Relaxed surfaces of SZr4Si8Se3Nb4Sb4 (P4mm)

Miller indices refer to the conventional cell with roughly a = 3.6 Å, c = 33.2 Å. A slab's termination, or an adsorbate's site, needn't be the most stable one. Unless it was free, the lattice is the bulk crystal's, which may come from another functional.

A (001) slab (4 Nb, 1 S, 4 Sb, 3 Se, 8 Si and 4 Zr atoms), relaxed in r2SCAN with the first 16 atoms held:
24
Lattice="3.6302 0 0 0 3.6302 0 0 0 46.1307" pbc="T T F"
Nb 1.815 1.815 12.658
Sb 0 0 13.861
Sb 1.815 1.815 15.771
Nb 0 0 16.969
Si 1.815 0 18.938
Si 0 1.815 18.938
Nb 1.815 1.815 20.906
Sb 0 0 22.105
Sb 1.815 1.815 24.013
Nb 0 0 25.216
Si 1.815 0 27.198
Si 0 1.815 27.198
Zr 1.815 1.815 29.344
Se 0 0 30.34
S 1.815 1.815 32.391
Zr 0 0 33.274
Se 1.815 1.815 7.406
Zr 0 0 8.54
Si 1.815 0 10.671
Si 0 1.815 10.671
Si 1.815 0 35.45
Si 0 1.815 35.45
Zr 1.815 1.815 37.593
Se 0 0 38.72

A (113) slab (20 Nb, 5 S, 20 Sb, 15 Se, 40 Si and 20 Zr atoms), relaxed in r2SCAN with the first 42 atoms held:
120
Lattice="5.1339 0 0 2.567 34.1913 0 0 0 27.8324" pbc="T T F"
Nb 2.567 20.059 11.859
S 5.134 31.827 11.944
Si 3.85 26.478 12.025
Si 6.417 26.478 12.025
Sb 5.134 21.227 12.129
Zr 2.567 32.687 12.143
Nb 5.134 11.445 12.502
Sb 2.567 23.087 12.559
Si 3.85 17.852 12.666
Si 6.417 17.852 12.666
Sb 2.567 12.616 12.773
Nb 5.134 24.258 12.829
Zr 2.567 2.708 13.117
Sb 5.134 14.478 13.203
Se 5.134 3.715 13.35
Si 1.283 9.223 13.306
Si 3.85 9.223 13.306
Nb 2.567 15.645 13.473
Se 2.567 5.841 13.841
Zr 2.567 28.28 13.759
Si 1.283 0.321 13.883
Si 3.85 0.321 13.883
Se 5.134 29.251 13.984
Zr 5.134 6.851 14.075
Nb 5.134 19.481 14.36
S 2.567 31.249 14.445
Si 3.85 25.9 14.526
Si 6.417 25.9 14.526
Sb 2.567 20.648 14.63
Zr 5.134 32.109 14.644
Nb 2.567 10.866 15.003
Sb 5.134 22.508 15.06
Si 3.85 17.274 15.167
Si 6.417 17.274 15.167
Sb 5.134 12.038 15.274
Nb 2.567 23.68 15.33
Zr 5.134 2.13 15.618
Sb 2.567 13.899 15.704
Si 1.283 8.645 15.807
Si 3.85 8.645 15.807
Se 2.567 3.137 15.851
Nb 5.134 15.067 15.974
Sb 2.567 12.824 7.087
Nb 5.134 12.416 7.696
Si 3.84 18.954 7.851
Si 6.427 18.954 7.851
Sb 5.134 15.698 8.005
Se 5.134 4.659 8.096
Si 1.29 10.287 8.341
Si 3.844 10.287 8.341
Zr 2.567 3.83 8.416
Nb 2.567 16.848 8.54
Se 2.567 6.928 8.708
Se 5.134 30.3 8.703
Si 1.269 1.432 8.952
Si 3.865 1.432 8.952
Zr 5.134 7.879 9.109
Zr 2.567 29.488 9.05
Sb 2.567 21.612 9.297
Nb 5.134 20.542 9.41
S 2.567 32.347 9.465
Si 3.853 27.06 9.568
Si 6.415 27.06 9.568
Zr 5.134 33.168 9.758
Sb 5.134 23.834 9.898
Nb 2.567 11.967 10.015
Sb 5.134 13.268 10.237
Si 3.851 18.393 10.237
Si 6.417 18.393 10.237
Nb 2.567 24.875 10.408
Sb 2.567 14.975 10.6
Zr 5.134 3.305 10.661
Si 1.277 9.775 10.799
Si 3.857 9.775 10.799
Se 2.567 4.342 10.937
Nb 5.134 16.185 10.974
Se 5.134 6.369 11.317
Zr 5.134 28.902 11.293
Si 1.29 0.9 11.369
Si 3.844 0.9 11.369
Zr 2.567 7.365 11.537
Se 2.567 29.874 11.586
Se 5.134 5.185 16.246
Zr 5.134 27.738 16.303
Si 3.862 33.946 16.397
Si 6.405 33.946 16.397
Zr 2.567 6.241 16.533
Se 2.567 28.675 16.49
Nb 2.567 18.927 16.842
S 5.134 30.628 16.821
Si 3.844 25.327 17.046
Si 6.424 25.327 17.046
Zr 2.567 31.531 17.051
Sb 5.134 20.146 17.223
Nb 5.134 10.288 17.431
Sb 2.567 21.845 17.555
Si 1.278 16.696 17.672
Si 3.856 16.696 17.672
Nb 5.134 23.13 17.813
Sb 2.567 11.346 17.949
Zr 2.567 1.614 18.055
Si 1.28 8.092 18.255
Si 3.854 8.092 18.255
Nb 2.567 14.557 18.332
Sb 5.134 13.43 18.444
Se 5.134 2.552 18.464
Zr 2.567 27.205 18.74
Zr 5.134 5.673 18.761
Si 3.837 33.38 18.807
Si 6.43 33.38 18.807
Se 2.567 4.882 19.103
Nb 5.134 18.325 19.186
Se 5.134 28.094 19.156
Zr 5.134 30.966 19.253
Si 3.86 24.783 19.51
Si 6.408 24.783 19.51
S 2.567 30.23 19.465
Sb 2.567 19.374 19.824
Nb 2.567 22.62 20.113
Sb 5.134 22.224 20.72

A (113) slab (20 Nb, 5 S, 20 Sb, 15 Se, 40 Si and 20 Zr atoms), relaxed in r2SCAN with the first 43 atoms held:
120
Lattice="5.1339 0 0 2.567 34.1913 0 0 0 27.8609" pbc="T T F"
Nb 2.567 12.023 11.887
Sb 5.134 23.665 11.944
Si 3.85 18.43 12.051
Si 6.417 18.43 12.051
Sb 5.134 13.194 12.158
Nb 2.567 24.836 12.214
Zr 5.134 3.287 12.502
Sb 2.567 15.056 12.588
Se 2.567 4.293 12.735
Si 1.283 9.801 12.691
Si 3.85 9.801 12.691
Nb 5.134 16.223 12.858
Zr 5.134 28.858 13.144
Se 5.134 6.419 13.226
Si 1.283 0.899 13.268
Si 3.85 0.899 13.268
Se 2.567 29.829 13.369
Zr 2.567 7.429 13.46
Nb 2.567 20.059 13.745
S 5.134 31.827 13.83
Si 3.85 26.478 13.911
Si 6.417 26.478 13.911
Sb 5.134 21.227 14.015
Zr 2.567 32.687 14.029
Nb 5.134 11.445 14.388
Sb 2.567 23.087 14.445
Si 3.85 17.852 14.552
Si 6.417 17.852 14.552
Sb 2.567 12.616 14.659
Nb 5.134 24.258 14.715
Zr 2.567 2.708 15.003
Sb 5.134 14.478 15.089
Se 5.134 3.715 15.236
Si 1.283 9.223 15.192
Si 3.85 9.223 15.192
Nb 2.567 15.645 15.359
Zr 2.567 28.28 15.645
Se 2.567 5.841 15.727
Si 1.283 0.321 15.769
Si 3.85 0.321 15.769
Se 5.134 29.251 15.87
Zr 5.134 6.851 15.961
Nb 5.134 19.481 16.246
Se 2.567 5.087 7.452
Zr 5.134 4.236 7.77
Se 5.134 7.867 8.06
Se 2.567 30.845 8.077
Si 1.305 1.91 8.346
Si 3.829 1.91 8.346
Zr 5.134 30.034 8.429
Zr 2.567 8.502 8.678
Sb 5.134 22.128 8.723
Nb 2.567 21.115 8.939
Si 3.842 27.612 8.946
Si 6.426 27.612 8.946
S 5.134 32.871 8.866
Zr 2.567 33.679 9.162
Sb 2.567 24.373 9.255
Sb 2.567 13.629 9.401
Nb 5.134 12.528 9.546
Si 3.832 18.986 9.595
Si 6.436 18.986 9.595
Nb 5.134 25.412 9.777
Sb 5.134 15.772 9.913
Zr 2.567 3.812 10.032
Si 1.295 10.39 10.182
Si 3.839 10.39 10.182
Se 5.134 4.902 10.252
Nb 2.567 16.783 10.418
Se 2.567 6.927 10.703
Zr 2.567 29.46 10.676
Si 1.273 1.434 10.771
Si 3.861 1.434 10.771
Zr 5.134 7.971 10.964
Se 5.134 30.425 10.963
Nb 5.134 20.644 11.277
Si 3.855 27.05 11.395
Si 6.413 27.05 11.395
S 2.567 32.355 11.351
Sb 2.567 21.89 11.506
Zr 5.134 33.217 11.55
S 2.567 31.192 16.199
Si 3.855 25.89 16.439
Si 6.413 25.89 16.439
Zr 5.134 32.096 16.435
Sb 2.567 20.701 16.564
Nb 2.567 10.873 16.918
Sb 5.134 22.433 16.944
Si 3.841 17.285 17.055
Si 6.427 17.285 17.055
Sb 5.134 12.109 17.233
Nb 2.567 23.674 17.181
Zr 5.134 2.199 17.431
Si 1.278 8.662 17.635
Si 3.855 8.662 17.635
Sb 2.567 13.821 17.618
Se 2.567 3.112 17.844
Nb 5.134 15.09 17.833
Zr 5.134 27.765 18.107
Si 3.861 33.951 18.179
Si 6.407 33.951 18.179
Se 5.134 5.26 18.335
Zr 2.567 6.266 18.394
Se 2.567 28.646 18.523
Zr 2.567 31.527 18.629
Nb 2.567 18.94 18.694
S 5.134 30.802 18.848
Si 3.855 25.325 18.892
Si 6.413 25.325 18.892
Sb 5.134 19.972 19.187
Nb 5.134 10.267 19.302
Si 1.311 16.751 19.513
Si 3.823 16.751 19.513
Nb 5.134 23.195 19.513
Sb 2.567 22.222 19.766
Si 1.277 8.129 20.017
Si 3.857 8.129 20.017
Sb 2.567 11.05 19.989
Nb 2.567 14.635 20.166
Sb 5.134 13.599 20.399

A (112) slab (20 Nb, 5 S, 20 Sb, 15 Se, 40 Si and 20 Zr atoms), relaxed in r2SCAN with the first 50 atoms held:
120
Lattice="5.1339 0 0 0 33.706 0 0 0 28.6312" pbc="T T F"
Se 0 7.098 11.788
Sb 2.567 23.81 11.767
Zr 2.567 8.122 11.946
Nb 0 24.998 11.95
Si 1.283 1.597 12.239
Si 3.85 1.597 12.239
Si 1.283 18.598 12.262
Si 3.85 18.598 12.262
Nb 0 12.196 12.574
Zr 2.567 29.078 12.578
Se 0 30.063 12.73
Sb 2.567 13.384 12.757
Sb 0 15.272 13.048
S 2.567 32.09 13.043
Nb 2.567 16.457 13.231
Zr 0 32.962 13.177
Si 1.283 10.04 13.54
Si 3.85 10.04 13.54
Si 1.283 26.761 13.52
Si 3.85 26.761 13.52
Zr 2.567 3.529 13.836
Nb 0 20.348 13.83
Se 0 4.55 13.993
Sb 2.567 21.532 14.013
Se 2.567 6.707 14.325
Sb 0 23.419 14.304
Zr 0 7.731 14.483
Nb 2.567 24.607 14.487
Si 1.283 1.206 14.776
Si 3.85 1.206 14.776
Si 1.283 18.207 14.799
Si 3.85 18.207 14.799
Nb 2.567 11.805 15.111
Zr 0 28.687 15.115
Sb 0 12.993 15.294
Se 2.567 29.672 15.267
Sb 2.567 14.881 15.585
S 0 31.699 15.58
Zr 2.567 32.571 15.714
Nb 0 16.066 15.768
Si 1.283 9.649 16.077
Si 3.85 9.649 16.077
Si 1.283 26.37 16.057
Si 3.85 26.37 16.057
Zr 0 3.138 16.373
Nb 2.567 19.957 16.367
Se 2.567 4.16 16.53
Sb 0 21.141 16.55
Sb 2.567 23.028 16.841
Se 0 6.316 16.862
Sb 2.567 13.221 7.082
Nb 0 12.894 7.727
Sb 0 16.159 7.779
Nb 2.567 17.275 8.338
Si 1.294 10.783 8.497
Si 3.84 10.783 8.497
Se 0 5.11 8.694
Sb 2.567 22.185 8.701
Nb 0 21.1 8.922
Sb 0 24.424 9.044
Zr 2.567 4.309 9.077
Se 2.567 7.451 9.146
Zr 0 8.431 9.461
Nb 2.567 25.371 9.59
Si 1.289 19.014 9.73
Si 3.845 19.014 9.73
Si 1.27 1.954 9.786
Si 3.864 1.954 9.786
Se 2.567 30.356 9.878
Nb 2.567 12.565 10.058
Sb 0 13.867 10.219
Zr 0 29.559 10.238
Sb 2.567 15.589 10.42
S 0 32.43 10.512
Nb 0 16.84 10.714
Zr 2.567 33.277 10.766
Si 1.271 27.157 10.932
Si 3.863 27.157 10.932
Si 1.277 10.435 10.992
Si 3.857 10.435 10.992
Zr 0 3.948 11.348
Nb 2.567 20.775 11.319
Se 2.567 5.01 11.547
Sb 0 22.003 11.462
Zr 2.567 7.319 17.002
Nb 0 24.231 17.036
Si 1.297 0.828 17.324
Si 3.836 0.828 17.324
Si 1.284 17.823 17.263
Si 3.85 17.823 17.263
Nb 0 11.389 17.566
Zr 2.567 28.369 17.681
Se 0 29.316 17.808
Sb 2.567 12.454 18.006
S 2.567 31.258 17.992
Zr 0 32.176 18.157
Nb 2.567 15.747 18.252
Sb 0 14.663 18.401
Si 1.279 26.039 18.536
Si 3.855 26.039 18.536
Si 1.286 9.302 18.581
Si 3.848 9.302 18.581
Zr 2.567 2.798 18.842
Nb 0 19.498 18.82
Se 0 3.761 19.177
Zr 0 6.961 19.321
Sb 2.567 20.556 19.266
Nb 2.567 23.949 19.468
Se 2.567 6.181 19.681
Si 1.276 17.449 19.686
Si 3.858 17.449 19.686
Si 1.273 0.441 19.77
Si 3.861 0.441 19.77
Sb 0 22.953 19.784
Zr 0 27.951 20.148
Zr 2.567 31.772 20.392
Se 2.567 28.88 20.494
S 0 31.068 20.658
Si 1.289 25.632 20.951
Si 3.845 25.632 20.951

A (112) slab (20 Nb, 5 S, 20 Sb, 15 Se, 40 Si and 20 Zr atoms), relaxed in r2SCAN with the first 50 atoms held:
120
Lattice="5.1339 0 0 0 33.706 0 0 0 28.6001" pbc="T T F"
Se 2.567 4.941 11.768
Sb 0 21.923 11.788
Se 0 7.098 12.1
Sb 2.567 23.81 12.079
Zr 2.567 8.122 12.258
Nb 0 24.998 12.262
Si 1.283 1.597 12.551
Si 3.85 1.597 12.551
Si 1.283 18.598 12.574
Si 3.85 18.598 12.574
Nb 0 12.196 12.886
Zr 2.567 29.078 12.89
Se 0 30.063 13.042
Sb 2.567 13.384 13.069
Sb 0 15.272 13.36
S 2.567 32.09 13.355
Nb 2.567 16.457 13.543
Zr 0 32.962 13.489
Si 1.283 26.761 13.832
Si 3.85 26.761 13.832
Si 1.283 10.04 13.852
Si 3.85 10.04 13.852
Zr 2.567 3.529 14.148
Nb 0 20.348 14.142
Se 0 4.55 14.305
Sb 2.567 21.532 14.325
Se 2.567 6.707 14.637
Sb 0 23.419 14.616
Zr 0 7.731 14.795
Nb 2.567 24.607 14.799
Si 1.283 1.206 15.088
Si 3.85 1.206 15.088
Si 1.283 18.207 15.111
Si 3.85 18.207 15.111
Nb 2.567 11.805 15.423
Zr 0 28.687 15.428
Sb 0 12.993 15.606
Se 2.567 29.672 15.579
Sb 2.567 14.881 15.897
S 0 31.699 15.892
Zr 2.567 32.571 16.026
Nb 0 16.066 16.08
Si 1.283 9.649 16.389
Si 3.85 9.649 16.389
Si 1.283 26.37 16.369
Si 3.85 26.37 16.369
Zr 0 3.138 16.685
Nb 2.567 19.957 16.679
Se 2.567 4.16 16.842
Sb 0 21.141 16.862
Sb 2.567 13.229 7.403
Si 1.287 19.344 7.688
Si 3.847 19.344 7.688
Nb 0 12.831 8.021
Sb 0 16.14 8.077
Nb 2.567 17.301 8.535
Si 1.289 10.758 8.815
Si 3.845 10.758 8.815
Si 1.295 27.503 8.93
Si 3.839 27.503 8.93
Se 0 5.061 8.965
Sb 2.567 22.134 8.991
Nb 0 21.031 9.133
Zr 2.567 4.246 9.32
Sb 0 24.532 9.279
Se 2.567 7.45 9.46
Zr 0 8.419 9.777
Nb 2.567 25.446 9.834
Si 1.266 1.925 10.092
Si 3.868 1.925 10.092
Si 1.283 18.964 10.114
Si 3.851 18.964 10.114
Se 2.567 30.443 10.344
Nb 2.567 12.553 10.364
Zr 0 29.487 10.406
Sb 0 13.86 10.495
Sb 2.567 15.588 10.73
S 0 32.44 10.844
Nb 0 16.818 11.016
Zr 2.567 33.265 11.087
Si 1.277 10.431 11.309
Si 3.857 10.431 11.309
Si 1.28 27.156 11.354
Si 3.854 27.156 11.354
Zr 0 3.932 11.638
Nb 2.567 20.75 11.623
Se 0 6.229 17.087
Sb 2.567 22.947 17.164
Zr 2.567 7.305 17.293
Nb 0 24.223 17.325
Si 1.296 0.824 17.641
Si 3.837 0.824 17.641
Si 1.282 17.808 17.664
Si 3.852 17.808 17.664
Nb 0 11.408 17.887
Zr 2.567 28.328 17.959
Se 0 29.315 18.065
Sb 2.567 12.502 18.331
S 2.567 31.236 18.314
Nb 2.567 15.713 18.478
Zr 0 32.181 18.46
Sb 0 14.575 18.647
Si 1.281 9.279 18.873
Si 3.853 9.279 18.873
Si 1.269 25.983 18.945
Si 3.865 25.983 18.945
Nb 0 19.567 19.047
Zr 2.567 2.789 19.157
Se 0 3.756 19.494
Zr 0 6.907 19.557
Sb 2.567 20.487 19.597
Nb 2.567 23.873 19.676
Sb 0 22.813 19.93
Se 2.567 6.143 19.957
Si 1.269 0.415 20.095
Si 3.865 0.415 20.095
Zr 0 28.073 20.295
Zr 2.567 31.744 20.694
Se 2.567 28.73 20.893
S 0 30.994 20.94

A (111) slab (16 Nb, 4 S, 16 Sb, 12 Se, 32 Si and 16 Zr atoms), relaxed in r2SCAN with the first 36 atoms held:
96
Lattice="5.1339 0 0 2.567 33.4115 0 0 0 25.0592" pbc="T T F"
Si 3.85 27.688 10.694
Si 6.417 27.688 10.694
Nb 2.567 13.092 10.857
Sb 5.134 14.291 10.949
Sb 2.567 16.196 11.096
Nb 5.134 17.391 11.188
Si 1.283 2.498 11.328
Si 3.85 2.498 11.328
Nb 2.567 21.316 11.49
Sb 5.134 22.511 11.582
Sb 2.567 24.414 11.729
Nb 5.134 25.613 11.821
Si 1.283 11.016 11.984
Si 3.85 11.016 11.984
Zr 2.567 29.729 12.139
Se 5.134 30.722 12.215
Zr 2.567 0.236 12.44
S 2.567 32.767 12.373
Si 3.85 19.255 12.619
Si 6.417 19.255 12.619
Zr 5.134 4.547 12.773
Se 2.567 5.577 12.852
Se 5.134 7.752 13.02
Zr 2.567 8.785 13.099
Si 3.85 27.49 13.253
Si 6.417 27.49 13.253
Nb 5.134 12.895 13.416
Sb 2.567 14.094 13.508
Sb 5.134 15.999 13.655
Nb 2.567 17.193 13.747
Si 1.283 2.301 13.887
Si 3.85 2.301 13.887
Nb 5.134 21.119 14.05
Sb 2.567 22.314 14.142
Sb 5.134 24.217 14.288
Nb 2.567 25.416 14.381
Se 2.567 5.671 7.51
Se 5.134 8.365 7.701
Si 3.857 19.606 7.694
Si 6.411 19.606 7.694
Zr 5.134 4.878 7.95
Sb 2.567 14.272 8.141
Zr 2.567 9.089 8.203
Sb 5.134 16.671 8.258
Si 3.847 27.845 8.268
Si 6.421 27.845 8.268
Nb 5.134 13.224 8.492
Nb 2.567 17.622 8.704
Sb 2.567 22.565 8.809
Sb 5.134 24.999 8.794
Si 1.294 2.64 8.851
Si 3.84 2.64 8.851
Nb 5.134 21.419 8.993
Nb 2.567 25.856 9.347
Si 1.297 11.205 9.407
Si 3.837 11.205 9.407
Se 2.567 30.89 9.485
Zr 5.134 29.945 9.615
S 5.134 32.925 9.832
Zr 5.134 0.353 10.018
Si 3.848 19.436 10.136
Si 6.42 19.436 10.136
Zr 2.567 4.752 10.246
Se 5.134 5.841 10.328
Se 2.567 7.888 10.465
Zr 5.134 8.931 10.546
Si 1.281 10.818 14.476
Si 3.853 10.818 14.476
Zr 5.134 29.567 14.696
Se 2.567 30.543 14.718
S 5.134 32.482 14.822
Zr 5.134 0.02 14.907
Si 3.85 19.069 15.193
Si 6.418 19.069 15.193
Zr 2.567 4.398 15.259
Se 5.134 5.362 15.534
Zr 5.134 8.564 15.595
Se 2.567 7.571 15.689
Nb 2.567 12.652 15.869
Si 3.835 27.299 15.862
Si 6.433 27.299 15.862
Nb 5.134 17.057 16.132
Si 1.284 2.09 16.374
Si 3.85 2.09 16.374
Sb 2.567 15.967 16.442
Nb 2.567 20.926 16.446
Sb 5.134 13.457 16.47
Nb 5.134 25.25 16.749
Si 1.293 10.647 16.91
Si 3.841 10.647 16.91
Sb 5.134 21.906 16.915
Zr 2.567 29.491 17.044
Sb 2.567 24.19 17.071
Zr 5.134 33.167 17.154
S 2.567 32.449 17.469
Se 5.134 30.182 17.585

A (110) slab (16 Nb, 4 S, 16 Sb, 12 Se, 32 Si and 16 Zr atoms), relaxed in r2SCAN with the first 40 atoms held:
96
Lattice="5.1339 0 0 0 33.3127 0 0 0 25.2679" pbc="T T F"
Zr 0 0.83 11.35
Zr 2.567 5.153 11.35
Se 0 6.187 11.35
Se 2.567 8.369 11.35
Zr 0 9.405 11.35
Nb 2.567 13.527 11.35
Sb 0 14.729 11.35
Sb 2.567 16.64 11.35
Nb 0 17.838 11.35
Nb 2.567 21.775 11.35
Sb 0 22.973 11.35
Sb 2.567 24.882 11.35
Nb 0 26.084 11.35
Zr 2.567 30.212 11.35
Se 0 31.209 11.35
S 2.567 33.26 11.35
Si 1.283 3 12.634
Si 3.85 3 12.634
Si 1.283 11.543 12.634
Si 3.85 11.543 12.634
Si 1.283 19.806 12.634
Si 3.85 19.806 12.634
Si 1.283 28.066 12.634
Si 3.85 28.066 12.634
Zr 2.567 0.83 13.917
Zr 0 5.153 13.917
Se 2.567 6.187 13.917
Se 0 8.369 13.917
Zr 2.567 9.405 13.917
Nb 0 13.527 13.917
Sb 2.567 14.729 13.917
Sb 0 16.64 13.917
Nb 2.567 17.838 13.917
Nb 0 21.775 13.917
Sb 2.567 22.973 13.917
Sb 0 24.882 13.917
Nb 2.567 26.084 13.917
Zr 0 30.212 13.917
Se 2.567 31.209 13.917
S 0 33.26 13.917
Si 1.276 11.562 7.692
Si 3.858 11.562 7.692
Sb 2.567 14.332 8.356
Se 2.567 5.968 8.543
Se 2.567 31.068 8.501
Sb 0 16.826 8.569
Sb 2.567 22.779 8.553
Sb 0 25.056 8.576
S 0 0.018 8.723
Se 0 8.377 8.676
Zr 2.567 9.402 8.845
Nb 0 13.477 8.885
Nb 0 21.766 8.947
Zr 0 5.223 8.999
Nb 2.567 17.886 8.962
Nb 2.567 26.086 8.969
Zr 0 30.307 8.972
Zr 2.567 0.713 9.065
Si 1.283 2.993 10.031
Si 3.851 2.993 10.031
Si 1.27 28.061 10.01
Si 3.864 28.061 10.01
Si 1.286 11.541 10.134
Si 3.848 11.541 10.134
Si 1.282 19.818 10.053
Si 3.852 19.818 10.053
Si 1.28 19.795 15.123
Si 3.854 19.795 15.123
Si 1.288 28.082 15.13
Si 3.846 28.082 15.13
Si 1.293 3.009 15.172
Si 3.84 3.009 15.172
Si 1.273 11.545 15.236
Si 3.861 11.545 15.236
Zr 0 0.769 16.345
Zr 0 9.283 16.288
Nb 2.567 13.491 16.292
Zr 2.567 5.189 16.417
Nb 0 17.878 16.414
Nb 2.567 21.683 16.412
Nb 0 26.164 16.374
Zr 2.567 30.246 16.437
S 2.567 33.207 16.456
Se 0 6.243 16.617
Se 0 31.17 16.643
Se 2.567 8.565 16.72
Sb 0 14.501 16.716
Sb 0 22.821 16.686
Sb 2.567 16.889 16.78
Sb 2.567 25.321 16.925
Si 1.289 2.977 17.579
Si 3.845 2.977 17.579
Si 1.29 19.779 17.571
Si 3.843 19.779 17.571
Si 1.278 28.06 17.573
Si 3.855 28.06 17.573

A (110) slab (16 Nb, 4 S, 16 Sb, 12 Se, 32 Si and 16 Zr atoms), relaxed in r2SCAN with the first 48 atoms held:
96
Lattice="5.1339 0 0 0 33.3127 0 0 0 23.9844" pbc="T T F"
Zr 0 0.83 10.067
Zr 2.567 5.153 10.067
Se 0 6.187 10.067
Se 2.567 8.369 10.067
Zr 0 9.405 10.067
Nb 2.567 13.527 10.067
Sb 0 14.729 10.067
Sb 2.567 16.64 10.067
Nb 0 17.838 10.067
Nb 2.567 21.775 10.067
Sb 0 22.973 10.067
Sb 2.567 24.882 10.067
Nb 0 26.084 10.067
Zr 2.567 30.212 10.067
Se 0 31.209 10.067
S 2.567 33.26 10.067
Si 1.283 3 11.35
Si 3.85 3 11.35
Si 1.283 11.543 11.35
Si 3.85 11.543 11.35
Si 1.283 19.806 11.35
Si 3.85 19.806 11.35
Si 1.283 28.066 11.35
Si 3.85 28.066 11.35
Zr 2.567 0.83 12.634
Zr 0 5.153 12.634
Se 2.567 6.187 12.634
Se 0 8.369 12.634
Zr 2.567 9.405 12.634
Nb 0 13.527 12.634
Sb 2.567 14.729 12.634
Sb 0 16.64 12.634
Nb 2.567 17.838 12.634
Nb 0 21.775 12.634
Sb 2.567 22.973 12.634
Sb 0 24.882 12.634
Nb 2.567 26.084 12.634
Zr 0 30.212 12.634
Se 2.567 31.209 12.634
S 0 33.26 12.634
Si 1.283 3 13.917
Si 3.85 3 13.917
Si 1.283 11.543 13.917
Si 3.85 11.543 13.917
Si 1.283 19.806 13.917
Si 3.85 19.806 13.917
Si 1.283 28.066 13.917
Si 3.85 28.066 13.917
Se 2.567 31.067 7.218
Se 2.567 5.984 7.275
Se 0 8.563 7.284
Sb 2.567 14.538 7.281
Sb 0 16.824 7.278
Sb 2.567 22.815 7.281
Sb 0 25.049 7.29
S 0 0.013 7.437
Zr 0 5.184 7.723
Zr 2.567 9.352 7.712
Nb 0 13.529 7.683
Nb 2.567 17.846 7.664
Nb 0 21.772 7.659
Nb 2.567 26.083 7.682
Zr 0 30.303 7.689
Zr 2.567 0.706 7.781
Si 1.296 11.564 8.741
Si 3.838 11.564 8.741
Si 1.271 28.059 8.727
Si 3.863 28.059 8.727
Si 1.285 2.988 8.751
Si 3.849 2.988 8.751
Si 1.284 19.808 8.758
Si 3.85 19.808 8.758
Zr 0 0.759 15.068
Zr 2.567 5.206 15.135
Nb 2.567 13.467 15.125
Nb 0 26.137 15.124
Zr 0 9.364 15.153
Nb 0 17.905 15.158
Nb 2.567 21.709 15.159
Zr 2.567 30.245 15.166
S 2.567 33.2 15.174
Se 0 6.221 15.322
Se 2.567 8.395 15.31
Sb 2.567 16.815 15.426
Sb 0 22.788 15.432
Se 0 31.169 15.363
Sb 2.567 25.147 15.528
Sb 0 14.423 15.556
Si 1.288 2.978 16.318
Si 3.845 2.978 16.318
Si 1.294 11.557 16.344
Si 3.84 11.557 16.344
Si 1.273 28.041 16.347
Si 3.861 28.041 16.347
Si 1.283 19.806 16.351
Si 3.851 19.806 16.351

A (103) slab (12 Nb, 3 S, 12 Sb, 9 Se, 24 Si and 12 Zr atoms), relaxed in r2SCAN with the first 32 atoms held:
72
Lattice="3.6302 0 0 0 35.0478 0 0 0 26.193" pbc="T T F"
Si 1.815 34.515 10.904
Si 0 17.134 10.951
Sb 0 11.744 11.098
Nb 0 23.665 11.176
Nb 1.815 19.005 11.562
S 1.815 31.049 11.68
Si 0 8.152 11.833
Si 1.815 25.549 11.792
Se 0 2.496 11.894
Nb 0 14.699 12.064
Nb 1.815 10.037 12.45
Sb 1.815 21.958 12.528
Si 0 33.951 12.629
Si 1.815 16.57 12.676
Se 0 28.536 12.769
Zr 0 5.555 12.894
Zr 1.815 0.95 13.298
Sb 1.815 12.996 13.417
Si 0 24.985 13.517
Si 1.815 7.588 13.559
Sb 0 19.58 13.66
Zr 0 31.324 13.68
Zr 1.815 27.025 14.184
Se 1.815 4.006 14.297
Si 0 16.006 14.401
Si 1.815 33.387 14.354
Sb 0 10.616 14.549
Nb 0 22.537 14.627
Nb 1.815 17.877 15.013
S 1.815 29.921 15.131
Si 1.815 24.421 15.242
Si 0 7.024 15.284
Sb 0 12.967 7.57
Si 0 18.246 7.698
Nb 1.815 20.021 8.238
Se 0 3.665 8.413
Si 0 9.149 8.473
Nb 0 15.799 8.673
Sb 1.815 23.024 8.933
Nb 1.815 11.114 9.04
Si 1.815 17.657 9.244
Se 0 29.749 9.175
Si 0 34.9 9.263
Zr 0 6.556 9.547
Zr 1.815 2.172 9.816
Sb 1.815 14.039 9.868
Si 1.815 8.663 10.071
Sb 0 20.816 10.172
Si 0 26.139 10.179
Zr 0 32.358 10.381
Zr 1.815 28.32 10.668
Se 1.815 5.086 10.883
Se 0 1.392 15.321
Nb 0 13.534 15.477
Nb 1.815 8.842 15.828
Si 1.815 15.398 16.011
Sb 1.815 20.738 16.034
Se 0 27.444 16.138
Si 0 32.824 16.163
Zr 0 4.228 16.389
Zr 1.815 34.94 16.658
Si 1.815 6.518 16.933
Sb 1.815 11.681 16.954
Si 0 23.955 16.973
Zr 0 30.128 17.139
Sb 0 18.542 17.251
Zr 1.815 26.084 17.544
Se 1.815 2.759 17.803
Si 1.815 32.428 17.774
Nb 0 21.612 17.937
Si 1.815 23.409 18.545
S 1.815 28.739 18.471
